LiScTiRuO6 (P21)

LiScTiRuO6 was modelled from LiScTi2O6 (Pmc21; itself a constructed crystal) by replacing 50% of the Ti by Ru in an ordered pattern.

Method
We optimised the atoms and lattice with plane-wave r2SCAN in VASP, keeping the symmetry. We then ran the hybrid HSE06 (VASP) on the result. For comparison we relaxed it with PBEsol (VASP).

Computing times, on virtual CPUs of a shared Intel Xeon server
Method | k-points | One run
r2SCAN (VASP) | 4×6×6 | not given
PBEsol (VASP) | 4×6×6 | not given
HSE06 (VASP) | 2×3×3 | not given
PBEsol+DMFT (w2dynamics) | 8×6×6 | 21 min on 16 CPUs
One run is the wall time to compute the 20-atom cell from scratch, at fixed geometry with those k-points, plus any analysis of its bands, orbitals and charges, which differs between methods. DMFT's k-points and times are for primitive cells, which can have fewer atoms, and one run covers its bands and all the iterations of its loop.

Bulk LiScTiRuO6 was computed with parallel spins. At its relaxed geometry under PBEsol, one antiparallel start ends about 45 meV per magnetic atom higher, and no other order was tried.

Structure
{"space_group": "P21 (No. 4)", "abc_angstrom": [5.094, 5.296, 7.534], "angles": [90, 90.37, 90], "sites": [["Li", "2a", 0.238, 0.1214, 0], ["O", "2a", 0.1426, 0.5561, 0.0009], ["O", "2a", 0.6147, 0.1687, 0.4988], ["O", "2a", 0.4183, 0.9385, 0.2007], ["O", "2a", 0.5944, 0.4388, 0.2017], ["O", "2a", 0.0611, 0.3112, 0.3223], ["O", "2a", 0.0586, 0.3215, 0.672], ["Sc", "2a", 0.2265, 0.0409, 0.5043], ["Ru", "2a", 0.2598, 0.6118, 0.2491], ["Ti", "2a", 0.7421, 0.1093, 0.2251]]}

Properties
Band gap (eV): r2SCAN gives 0.04, HSE06 gives 1.53, PBEsol gives 0.00
Formation energy (eV/atom): r2SCAN gives −2.664, PBEsol gives −2.479
Spin moment per atom (μB): r2SCAN gives 0.20, HSE06 gives 0.20, PBEsol gives 0.20
Volume per atom (Å³): r2SCAN gives 10.16, PBEsol gives 10.02

The r2SCAN gap is so narrow that the bands may be crossed or inverted. Dynamical mean-field theory (PBEsol+DMFT in w2dynamics; U = 4.8 eV and J = 0.62 eV on Ru d; a static U of 8 eV on O p) describes the paramagnet at 600 K. Such results depend on U and J, and a gap is typically 0.6 eV off. The paramagnet is an insulator, whose states are 70% Ru d just below the gap and 76% just above. It has a gap of about 0.4 eV and unscreened d moments of up to 1.7 μB.